Relaxed surfaces of AlAs (F-43m)

Miller indices refer to the conventional cell with roughly a = 5.7 Å. A slab's termination, or an adsorbate's site, needn't be the most stable one. Unless it was free, the lattice is the bulk crystal's, which may come from another functional.

A (310) slab (30 Al and 30 As atoms), relaxed in r2SCAN+rVV10 with the first 24 atoms held:
60
Lattice="8.9576 0 0 0 11.3306 0 0 0 27.3565" pbc="T T F"
Al 7.166 0 11.439
As 2.687 4.249 11.439
Al 7.166 5.665 11.439
As 2.687 9.914 11.439
As 5.375 1.416 12.335
Al 0.896 2.833 12.335
As 5.375 7.082 12.335
Al 0.896 8.498 12.335
Al 3.583 0 13.23
As 8.062 4.249 13.23
Al 3.583 5.665 13.23
As 8.062 9.914 13.23
As 1.792 1.416 14.126
Al 6.27 2.833 14.126
As 1.792 7.082 14.126
Al 6.27 8.498 14.126
Al 0 0 15.022
As 4.479 4.249 15.022
Al 0 5.665 15.022
As 4.479 9.914 15.022
As 7.166 1.416 15.918
Al 2.687 2.833 15.918
As 7.166 7.082 15.918
Al 2.687 8.498 15.918
As 7.773 0.871 7.003
As 0.489 10.397 7.588
As 0.739 4.378 7.651
Al 2.895 3.438 7.769
Al 5.819 0.32 8.269
Al 4.613 5.233 8.395
As 3.449 7.293 8.546
As 3.623 1.304 8.695
Al 8.249 2.709 8.661
Al 8.288 8.956 9.112
Al 1.805 5.675 9.496
As 6.395 4.164 9.637
Al 1.715 11.275 9.598
As 6.149 9.811 9.753
Al 4.502 2.811 10.542
As 0.017 7.083 10.502
Al 4.333 8.35 10.523
As 0.036 1.417 10.598
Al 5.523 5.513 16.832
As 0.858 9.912 16.757
Al 5.348 11.315 16.816
As 0.88 4.252 16.855
As 3.703 6.976 17.598
As 3.458 1.336 17.726
Al 8.136 8.44 17.759
Al 8.051 2.844 17.861
Al 1.564 6.123 18.246
As 6.228 9.802 18.659
Al 1.607 11.207 18.693
As 6.406 4.461 18.813
Al 5.241 2.401 18.968
Al 4.032 8.818 19.082
Al 6.958 0.604 19.588
As 0.157 1.543 19.703
As 0.406 7.565 19.77
As 2.081 9.369 20.352
